Relaxed surfaces of GaSeBr (R3m)

Miller indices refer to the conventional cell with roughly a = 3.8 Å, c = 19.1 Å. A slab's termination, or an adsorbate's site, needn't be the most stable one. Unless it was free, the lattice is the bulk crystal's, which may come from another functional.

A (0001) slab (2 Br, 2 Ga and 2 Se atoms), relaxed in r2SCAN+rVV10 with the first 3 atoms held:
6
Lattice="3.812 0 0 -1.906 3.3013 0 0 0 23.7699" pbc="T T F"
Br 1.906 1.1 10.327
Se 0 2.201 13.442
Ga 0 0 14.529
Se 0 0 6.972
Ga 1.906 1.1 8.073
Br 0 0 16.782

A (11-20) slab (9 Br, 9 Ga and 9 Se atoms), relaxed in r2SCAN+rVV10 with the first 9 atoms held:
27
Lattice="6.6026 0 0 2.2009 6.4724 0 0 0 29.1881" pbc="T T F"
Ga 3.301 0.023 12.688
Br 3.301 2.293 12.688
Se 7.703 5.408 12.688
Ga 6.603 0.023 14.594
Br 6.603 2.293 14.594
Se 4.402 5.408 14.594
Ga 3.301 0.023 16.5
Br 3.301 2.293 16.5
Se 7.703 5.408 16.5
Br 5.939 1.712 6.046
Se 4.487 5.511 6.871
Ga 0.272 0.06 7.256
Ga 3.276 0.013 8.795
Br 3.231 2.302 8.764
Se 7.699 5.406 8.877
Br 6.563 2.253 10.617
Se 4.433 5.414 10.782
Ga 2.229 6.452 10.799
Se 4.433 5.414 18.407
Ga 2.229 6.452 18.389
Br 6.563 2.253 18.571
Se 7.699 5.406 20.311
Ga 3.276 0.013 20.393
Br 3.231 2.302 20.424
Ga 0.272 0.06 21.933
Se 4.487 5.511 22.317
Br 5.939 1.712 23.142

A (1 0 -1 10) slab (10 Br, 10 Ga and 10 Se atoms), relaxed in r2SCAN+rVV10 with the first 18 atoms held:
30
Lattice="3.812 0 0 0 12.7667 0 0 0 32.4551" pbc="T T F"
Br 1.906 9.699 11.991
Se 0 3.254 12.096
Ga 0 5.703 12.274
Br 0 12.545 13.665
Se 1.906 6.1 13.769
Ga 1.906 8.548 13.948
Br 1.906 2.624 15.338
Se 0 8.946 15.443
Ga 0 11.394 15.622
Br 0 5.469 17.012
Se 1.906 11.791 17.117
Ga 1.906 1.473 17.295
Br 1.906 8.315 18.686
Se 0 1.87 18.79
Ga 0 4.318 18.969
Br 0 11.161 20.36
Se 1.906 4.716 20.464
Ga 1.906 7.164 20.643
Br 0 12.717 6.849
Br 1.906 3.406 8.459
Ga 0 0.573 9.009
Br 0 6.628 10.198
Se 1.906 0.338 10.479
Ga 1.906 2.809 10.694
Br 1.906 1.327 22.121
Se 0 7.565 22.106
Ga 0 10.055 22.358
Se 1.906 10.424 23.793
Ga 1.906 0.179 24.143
Se 0 0.541 25.521

A (1 0 -1 10) slab (10 Br, 10 Ga and 10 Se atoms), relaxed in r2SCAN+rVV10 with the first 18 atoms held:
30
Lattice="3.812 0 0 0 12.7667 0 0 0 32.4551" pbc="T T F"
Br 1.906 9.699 11.991
Se 0 3.254 12.096
Ga 0 5.703 12.274
Br 0 12.545 13.665
Se 1.906 6.1 13.769
Ga 1.906 8.548 13.948
Br 1.906 2.624 15.338
Se 0 8.946 15.443
Ga 0 11.394 15.622
Br 0 5.469 17.012
Se 1.906 11.791 17.117
Ga 1.906 1.473 17.295
Br 1.906 8.315 18.686
Se 0 1.87 18.79
Ga 0 4.318 18.969
Br 0 11.161 20.36
Se 1.906 4.716 20.464
Ga 1.906 7.164 20.643
Br 0 12.618 6.839
Br 1.906 3.425 8.465
Ga 0 0.629 8.957
Br 0 6.633 10.201
Se 1.906 0.316 10.461
Ga 1.906 2.781 10.695
Br 1.906 1.328 22.131
Se 0 7.564 22.107
Ga 0 10.053 22.357
Se 1.906 10.42 23.794
Ga 1.906 0.173 24.148
Se 0 0.524 25.527

A (01-15) slab (12 Br, 12 Ga and 12 Se atoms), relaxed in r2SCAN+rVV10 with the first 16 atoms held:
36
Lattice="7.624 0 0 1.906 8.4951 0 0 0 29.0317" pbc="T T F"
Ga 1.906 4.236 12.001
Ga 5.718 4.236 12.001
Se 3.812 2.695 12.135
Se 7.624 2.695 12.135
Br 1.906 5.966 13.471
Br 5.718 5.966 13.471
Ga 3.812 2.098 14.516
Ga 7.624 2.098 14.516
Se 1.906 0.557 14.65
Se 5.718 0.557 14.65
Br 3.812 3.827 15.986
Br 7.624 3.827 15.986
Ga 3.812 8.454 17.031
Ga 7.624 8.454 17.031
Se 1.906 6.914 17.165
Se 5.718 6.914 17.165
Se 3.711 6.567 6.738
Br 0.873 2.135 6.975
Se 7.981 7.574 7.332
Ga 2.668 8.46 7.631
Br 4.604 0.899 7.651
Ga 3.847 6.033 9.03
Ga 7.696 6.443 9.538
Se 1.856 4.771 9.604
Se 5.839 4.82 9.566
Br 3.48 8.276 9.996
Br 7.474 8.12 11.049
Br 1.909 1.708 18.469
Br 5.716 1.689 18.493
Ga 1.846 6.143 19.532
Ga 5.777 6.143 19.531
Se 7.624 4.711 19.732
Se 3.812 4.836 19.955
Br 1.899 7.971 21.049
Br 5.725 7.969 21.051
Ga 3.811 6.355 22.358
